Relaxed surfaces of Ba2Mg15Al2 (R-3m)

Miller indices refer to the conventional cell with roughly a = 10.5 Å, c = 15.4 Å. A slab's termination, or an adsorbate's site, needn't be the most stable one. Unless it was free, the lattice is the bulk crystal's, which may come from another functional.

A (10-11) slab (4 Al, 4 Ba and 30 Mg atoms), relaxed in RPBE:
38
Lattice="8.0284 0 0 2.0048 15.9311 0 0 0 23.7163" pbc="T T F"
Mg 1.381 8.318 8.027
Mg 2.537 5.829 9.145
Mg 7.109 9.804 9.109
Mg 6.305 1.7 9.299
Ba 6.73 5.903 9.278
Ba 7.693 13.897 9.345
Mg 3.494 14.042 9.256
Mg 4.024 8.648 9.496
Mg 2.052 10.95 9.465
Mg 3.09 0.675 9.552
Mg 1.057 2.857 9.59
Mg 3.995 3.474 10.603
Mg 4.968 11.523 10.563
Al 0.072 0.041 11.281
Al 1.043 8.02 11.259
Mg 4.013 6.554 11.798
Mg 6.014 8.848 11.779
Mg 8.029 11.101 11.802
Mg 5.022 0.886 11.937
Mg 7.022 3.18 11.918
Mg 1.504 4.867 11.858
Mg 2.506 12.832 11.858
Mg 5.011 14.564 11.914
Al 2.935 9.693 12.435
Al 1.964 1.714 12.458
Mg 7.041 6.26 13.113
Mg 8.073 14.142 13.153
Mg 1.95 6.877 14.126
Mg 7.011 1.086 14.221
Mg 7.946 9.059 14.164
Mg 2.96 14.715 14.251
Ba 4.306 3.831 14.439
Mg 4.731 8.034 14.417
Ba 5.348 11.768 14.372
Mg 1.518 11.623 14.461
Mg 8.498 3.905 14.571
Mg 5.931 15.861 14.607
Mg 1.627 1.416 15.69

A (10-11) slab with H added as an adsorbate (4 Al, 4 Ba, 1 H and 30 Mg atoms), relaxed in RPBE with the first 23 atoms held:
39
Lattice="8.0284 0 0 2.0048 15.9311 0 0 0 23.7163" pbc="T T F"
Mg 1.381 8.318 6.777
Mg 2.537 5.829 7.895
Mg 7.109 9.804 7.859
Mg 6.305 1.7 8.049
Ba 6.73 5.903 8.028
Mg 3.494 14.042 8.006
Ba 7.693 13.897 8.095
Mg 4.024 8.648 8.246
Mg 2.052 10.95 8.215
Mg 3.09 0.675 8.302
Mg 1.057 2.857 8.34
Mg 4.968 11.523 9.313
Mg 3.995 3.474 9.353
Al 0.072 0.041 10.031
Al 1.043 8.02 10.009
Mg 4.013 6.554 10.548
Mg 6.014 8.848 10.529
Mg 1.504 4.867 10.608
Mg 8.029 11.101 10.552
Mg 2.506 12.832 10.608
Mg 5.022 0.886 10.687
Mg 7.022 3.18 10.668
Mg 5.011 14.564 10.664
Al 1.962 1.698 11.228
Al 2.914 9.683 11.249
Mg 7.033 6.253 11.871
Mg 8.056 14.144 11.893
Mg 1.951 6.948 12.848
Mg 7.913 9.081 12.948
Mg 6.961 1.103 13.043
Mg 2.959 14.723 13.031
Ba 5.325 11.763 13.1
Ba 4.228 3.819 13.214
Mg 4.751 8.038 13.193
Mg 1.488 11.646 13.236
Mg 8.47 3.931 13.341
Mg 5.939 15.83 13.376
Mg 1.631 1.431 14.375
H 1.893 3.37 14.548

A (10-11) slab with H added as an adsorbate (4 Al, 4 Ba, 1 H and 30 Mg atoms), relaxed in RPBE with the first 23 atoms held:
39
Lattice="8.0284 0 0 2.0048 15.9311 0 0 0 23.7163" pbc="T T F"
Mg 1.381 8.318 6.777
Mg 2.537 5.829 7.895
Mg 7.109 9.804 7.859
Mg 6.305 1.7 8.049
Ba 6.73 5.903 8.028
Mg 3.494 14.042 8.006
Ba 7.693 13.897 8.095
Mg 4.024 8.648 8.246
Mg 2.052 10.95 8.215
Mg 3.09 0.675 8.302
Mg 1.057 2.857 8.34
Mg 4.968 11.523 9.313
Mg 3.995 3.474 9.353
Al 0.072 0.041 10.031
Al 1.043 8.02 10.009
Mg 4.013 6.554 10.548
Mg 6.014 8.848 10.529
Mg 1.504 4.867 10.608
Mg 8.029 11.101 10.552
Mg 2.506 12.832 10.608
Mg 5.022 0.886 10.687
Mg 7.022 3.18 10.668
Mg 5.011 14.564 10.664
Al 2.979 9.681 11.138
Al 1.967 1.708 11.24
Mg 7.001 6.271 11.863
Mg 8.061 14.116 11.924
Mg 1.863 7.032 12.868
Mg 6.988 1.096 13.016
Mg 2.954 14.722 13.036
Ba 4.283 3.857 13.193
Mg 7.661 9.055 13.22
Mg 1.514 11.469 13.2
Ba 5.322 11.749 13.157
Mg 8.46 3.952 13.347
Mg 4.65 8.131 13.255
Mg 5.927 15.864 13.378
H 5.828 9.379 14.168
Mg 1.623 1.453 14.434

A (10-11) slab with H added as an adsorbate (4 Al, 4 Ba, 1 H and 30 Mg atoms), relaxed in RPBE with the first 23 atoms held:
39
Lattice="8.0284 0 0 2.0048 15.9311 0 0 0 23.7163" pbc="T T F"
Mg 1.381 8.318 6.777
Mg 2.537 5.829 7.895
Mg 7.109 9.804 7.859
Mg 6.305 1.7 8.049
Ba 6.73 5.903 8.028
Mg 3.494 14.042 8.006
Ba 7.693 13.897 8.095
Mg 4.024 8.648 8.246
Mg 2.052 10.95 8.215
Mg 3.09 0.675 8.302
Mg 1.057 2.857 8.34
Mg 4.968 11.523 9.313
Mg 3.995 3.474 9.353
Al 0.072 0.041 10.031
Al 1.043 8.02 10.009
Mg 4.013 6.554 10.548
Mg 6.014 8.848 10.529
Mg 1.504 4.867 10.608
Mg 8.029 11.101 10.552
Mg 2.506 12.832 10.608
Mg 5.022 0.886 10.687
Mg 7.022 3.18 10.668
Mg 5.011 14.564 10.664
Al 1.95 1.697 11.227
Al 2.899 9.677 11.282
Mg 7.035 6.259 11.864
Mg 8.039 14.121 11.855
Mg 1.963 6.887 12.896
Mg 7.961 9.079 12.928
Mg 7.007 1.118 12.98
Mg 2.988 14.709 13.02
Ba 5.325 11.75 13.099
Ba 4.277 3.81 13.163
Mg 4.765 8.014 13.193
Mg 1.476 11.684 13.245
Mg 8.46 3.963 13.369
Mg 5.977 15.821 13.395
H 0.234 0.194 14.188
Mg 1.704 1.495 14.45

A (10-11) slab (8 Al, 8 Ba and 60 Mg atoms), relaxed in r2SCAN:
76
Lattice="7.9197 0 0 1.9843 15.7145 0 0 0 31.4169" pbc="T T F"
Mg 1.363 8.2 8.032
Mg 2.491 5.756 9.139
Mg 7.014 9.65 9.124
Ba 6.612 5.821 9.188
Ba 7.587 13.686 9.224
Mg 3.48 13.761 9.246
Mg 6.156 1.701 9.273
Mg 3.012 0.652 9.55
Mg 3.94 8.51 9.543
Mg 2.014 10.781 9.48
Mg 1.018 2.812 9.592
Mg 3.897 3.42 10.588
Mg 4.893 11.323 10.592
Al 0.066 0.038 11.202
Al 1.047 7.916 11.193
Mg 4.95 0.864 11.844
Mg 6.899 3.184 11.823
Mg 1.472 4.816 11.793
Mg 3.993 6.455 11.774
Mg 5.943 8.717 11.767
Mg 7.917 10.997 11.772
Mg 2.465 12.651 11.804
Mg 4.996 14.325 11.825
Al 1.887 1.663 12.502
Al 2.87 9.53 12.508
Mg 6.988 6.17 13.015
Mg 7.974 14.002 13.021
Mg 1.984 6.724 14.037
Mg 7.907 8.982 14.031
Mg 6.918 1.125 14.062
Mg 2.97 14.569 14.059
Ba 4.289 3.781 14.377
Ba 5.272 11.637 14.373
Mg 8.401 3.88 14.499
Mg 4.885 7.851 14.474
Mg 9.394 11.723 14.485
Mg 5.891 15.69 14.513
Mg 1.484 1.311 15.709
Mg 2.484 9.17 15.708
Mg 7.004 2.63 16.943
Mg 3.487 6.601 16.918
Mg 7.982 10.507 16.903
Mg 4.479 14.473 16.932
Ba 7.599 6.701 17.04
Ba 8.6 14.559 17.044
Mg 3.982 1.5 17.386
Mg 1.985 3.758 17.379
Mg 4.97 9.356 17.355
Mg 2.983 11.627 17.358
Mg 4.9 4.311 18.402
Mg 5.898 12.194 18.396
Al 1.099 0.952 18.908
Al 2.081 8.818 18.915
Mg 5.945 1.764 19.649
Mg 7.895 4.027 19.643
Mg 2.497 5.665 19.624
Mg 4.989 7.297 19.594
Mg 6.938 9.617 19.573
Mg 8.877 11.871 19.591
Mg 3.488 13.545 19.613
Mg 5.956 15.2 19.645
Al 2.921 2.565 20.224
Al 3.902 10.443 20.215
Mg 7.991 7.062 20.829
Mg 8.979 14.873 20.825
Mg 2.95 7.669 21.825
Mg 7.948 1.972 21.874
Mg 8.877 9.83 21.867
Mg 3.939 15.415 21.937
Mg 5.732 8.781 22.144
Ba 5.277 4.661 22.229
Mg 2.473 12.435 22.171
Ba 6.285 12.51 22.193
Mg 4.874 0.831 22.293
Mg 1.478 4.726 22.277
Mg 2.605 2.281 23.385

A (10-11) slab (4 Al, 4 Ba and 30 Mg atoms), relaxed in r2SCAN with the first 13 atoms held:
38
Lattice="7.9197 0 0 -0.9922 7.8573 0 0 0 30.1881" pbc="T T F"
Mg 1.007 1.127 12.829
Mg 5.935 6.717 12.829
Ba 3.638 3.775 13.169
Mg -0.469 3.867 13.251
Mg 3.033 7.838 13.251
Mg 6.431 1.312 14.48
Mg 0.919 2.644 15.708
Mg 4.42 6.615 15.708
Ba 0.313 6.706 15.79
Mg 3.936 1.497 16.13
Mg 5.935 3.765 16.13
Mg 3.033 4.309 17.197
Al 6.833 0.958 17.676
Mg 1.764 1.724 8.004
Ba 1.318 5.821 7.991
Mg 5.438 5.891 8.004
Mg 4.935 0.654 8.309
Mg 6.897 2.879 8.309
Mg 4.031 3.429 9.335
Al 7.864 0.049 9.95
Mg 2.966 0.862 10.579
Mg 1.017 3.175 10.579
Mg 6.444 4.806 10.579
Mg 3.905 6.45 10.579
Al 6.036 1.661 11.248
Mg 0.932 6.161 11.794
Mg 1.975 1.763 18.404
Mg 0.019 4.02 18.404
Mg 5.426 5.677 18.404
Mg 2.941 7.335 18.404
Al 5.01 2.565 19
Mg -0.061 7.037 19.576
Mg -0.014 1.983 20.654
Mg 4.959 7.623 20.654
Ba 2.639 4.656 21.018
Mg 3.05 0.86 21.055
Mg 6.457 4.724 21.055
Mg 5.319 2.293 22.181

A (11-20) slab (8 Al, 8 Ba and 60 Mg atoms), relaxed in r2SCAN with the first 34 atoms held:
76
Lattice="7.9197 0 0 -3.951 23.4282 0 0 0 26.2751" pbc="T T F"
Mg 3.96 0 11.626
Al 0.897 1.061 11.626
Ba 3.29 3.891 11.626
Mg -0.524 4.014 11.626
Mg 2.508 7.7 11.626
Ba -1.306 7.823 11.626
Al 1.087 10.653 11.626
Mg -1.976 11.714 11.626
Al 2.882 12.775 11.626
Ba 5.274 15.605 11.626
Mg 1.461 15.728 11.626
Mg 4.492 19.414 11.626
Ba 0.679 19.537 11.626
Al 3.071 22.367 11.626
Mg 5.92 1.691 13.138
Mg 3.984 10.023 13.138
Mg -0.015 13.405 13.138
Mg -1.951 21.738 13.138
Mg 0.992 5.857 13.84
Mg 2.976 17.571 13.84
Mg 2.903 1.117 14.216
Mg 0.496 2.929 14.245
Mg 1.488 8.786 14.245
Mg -0.919 10.597 14.216
Mg 4.887 12.831 14.216
Mg 2.48 14.643 14.245
Mg 3.473 20.5 14.245
Mg 1.066 22.311 14.216
Mg 6.009 4.74 14.273
Mg 3.895 6.974 14.273
Mg 0.074 16.454 14.273
Mg -2.04 18.688 14.273
Mg 0 0 14.649
Mg 1.984 11.714 14.649
Mg 3.291 3.927 8.196
Mg -1.307 7.787 8.196
Mg 2.096 11.727 8.741
Mg 3.857 23.415 8.741
Mg 0.532 2.881 9.021
Mg 6.067 4.85 9.018
Mg 3.837 6.864 9.018
Mg 1.452 8.833 9.021
Mg 2.603 14.648 8.999
Mg 3.35 20.494 8.999
Mg 2.784 1.031 9.056
Mg -0.8 10.683 9.056
Mg 4.93 12.858 9.068
Mg 0.024 16.437 9.06
Mg -1.991 18.705 9.06
Mg 1.023 22.285 9.068
Mg 0.992 5.857 9.451
Mg 2.976 17.571 9.492
Mg 5.723 1.845 9.848
Mg 4.181 9.869 9.848
Mg 0.018 13.425 10.046
Mg -1.985 21.717 10.046
Mg 3.064 4.166 15.331
Mg -1.079 7.549 15.331
Mg 4.951 15.909 15.486
Mg 1.001 19.234 15.486
Al 0.054 4.779 16.478
Al 1.931 6.936 16.478
Al 2.061 16.524 16.489
Al 3.892 18.618 16.489
Mg 1.514 1.937 16.912
Mg 0.47 9.778 16.912
Mg 3.459 13.636 16.916
Ba -0.296 13.676 16.907
Mg -0.983 17.571 16.95
Ba -1.671 21.467 16.907
Mg 2.494 21.506 16.916
Ba 5.602 1.984 16.966
Ba 4.302 9.73 16.966
Mg 4.952 5.857 17.079
Mg 2.306 4.682 18.227
Mg -0.321 7.032 18.227

A (02-21) slab (6 Al, 6 Ba and 45 Mg atoms), relaxed in r2SCAN with the first 22 atoms held:
57
Lattice="10.4751 0 0 -5.2375 10.6642 0 0 0 28.4552" pbc="T T F"
Ba 0 4.886 11.856
Mg 3.726 4.788 12.25
Mg 6.749 4.788 12.25
Mg 2.619 2.023 12.586
Mg 7.856 2.023 12.586
Mg 5.238 7.355 12.586
Mg -3.726 9.922 12.922
Mg 3.726 9.922 12.922
Ba 0 9.824 13.316
Mg 0 1.767 14.053
Mg -2.647 7.085 14.1
Mg 2.647 7.085 14.1
Al 5.238 2.713 14.367
Mg 2.214 4.046 14.761
Mg 8.261 4.046 14.761
Al 5.238 5.379 15.155
Mg 2.647 1.007 15.422
Mg 7.828 1.007 15.422
Mg 0 6.325 15.469
Ba 5.238 8.932 16.206
Mg -1.512 8.834 16.599
Mg 1.512 8.834 16.599
Mg 1.444 0.77 8.121
Mg 9.031 0.77 8.121
Mg 0 3.343 8.286
Mg -2.955 8.579 8.265
Mg 2.955 8.579 8.265
Mg -1.58 5.93 8.676
Mg 1.58 5.93 8.676
Ba 5.238 5.704 8.919
Mg 0 8.422 9.621
Mg 2.564 3.098 9.787
Mg 7.911 3.098 9.787
Al 5.238 9.359 10.167
Mg 3.18 0.001 10.358
Mg 7.295 0.001 10.358
Al 0 1.361 10.905
Mg 5.238 2.295 11.11
Mg -2.649 7.636 11.081
Mg 2.649 7.636 11.081
Mg 5.238 0.792 16.908
Mg -2.727 6.121 16.949
Mg 2.727 6.121 16.949
Mg 3.722 3.337 17.362
Mg 6.753 3.337 17.362
Ba 0 3.059 17.634
Mg 2.659 0.386 18.527
Mg 7.816 0.386 18.527
Al 0 6.777 18.517
Mg 5.238 5.978 18.879
Al 0 9.506 19.107
Mg -2.626 8.09 19.348
Mg 2.626 8.09 19.348
Mg 5.238 9.822 19.629
Mg -2.303 5.014 19.714
Mg 2.303 5.014 19.714
Ba 5.238 2.254 20.503

A (21-31) slab (8 Al, 8 Ba and 60 Mg atoms), relaxed in r2SCAN with the first 31 atoms held:
76
Lattice="7.9197 0 0 2.9765 18.3351 0 0 0 29.8827" pbc="T T F"
Mg 4.952 4.117 12.393
Mg 2.48 13.284 12.393
Al 1.889 5.134 12.696
Mg 2.976 16.207 12.841
Mg 7.993 15.012 12.937
Mg 2.992 2.065 13.359
Ba 4.282 7.846 13.504
Mg 8.388 7.963 13.539
Mg 5.879 17.153 13.575
Mg 4.976 14.155 13.807
Mg 0.496 0.562 14.066
Mg 6.912 5.305 14.324
Mg 6.009 2.307 14.556
Mg 3.5 11.496 14.592
Ba 7.606 11.614 14.627
Mg 8.897 17.395 14.773
Mg 3.895 4.447 15.194
Mg 0.992 3.253 15.29
Al 9.999 14.326 15.436
Mg 1.488 6.175 15.739
Mg 6.936 15.343 15.739
Al 3.874 16.36 16.042
Mg 1.984 9.097 16.188
Mg 7.001 7.903 16.284
Mg 4.976 13.291 16.705
Ba 3.29 0.737 16.851
Mg 7.396 0.854 16.886
Mg 4.887 10.044 16.922
Mg 3.984 7.045 17.153
Mg 2.48 11.788 17.412
Mg 8.897 16.531 17.671
Ba 6.623 7.601 7.974
Mg 2.381 7.709 7.997
Mg 5.936 11.27 8.977
Mg 0.384 2.046 9.201
Al 8.96 10.141 9.156
Mg 1.022 5.001 9.346
Mg 6.023 3.826 9.566
Al 2.886 12.117 9.734
Mg 3.969 9.293 9.964
Mg 3.937 6.001 10.133
Mg 9.417 14.946 10.116
Ba 5.24 14.957 10.113
Mg 2.942 3.003 10.452
Mg 1.487 7.636 10.803
Mg 7.918 12.397 10.879
Mg 1.52 0.281 11.242
Ba 5.612 0.351 11.239
Mg 6.943 9.391 11.226
Mg 6.938 6.125 11.394
Mg 4.942 11.59 11.871
Mg 1.979 10.339 12.023
Al 7.988 3.117 12.163
Mg 7.98 13.495 17.883
Mg 2.515 4.398 17.977
Ba 6.624 4.527 17.96
Mg 7.859 10.293 18.102
Mg 5.841 15.587 18.533
Al 8.985 7.287 18.665
Mg 2.914 14.451 18.67
Mg 5.96 8.172 19.036
Mg 3.546 17.343 19.047
Al 2.878 9.329 19.203
Mg 6.065 0.831 19.624
Mg 0.974 1.982 19.553
Mg 3.839 2.8 20.225
Mg 9.362 11.932 20.199
Ba 5.276 12.021 20.197
Mg 6.233 18.137 20.191
Mg 4.234 5.876 20.332
Mg 1.456 4.725 20.787
Mg 7.841 9.489 21.054
Mg 6.619 3.476 21.245
Mg 7.132 6.576 21.304
Mg 2.055 7.563 21.549
Mg 4.787 8.645 21.62
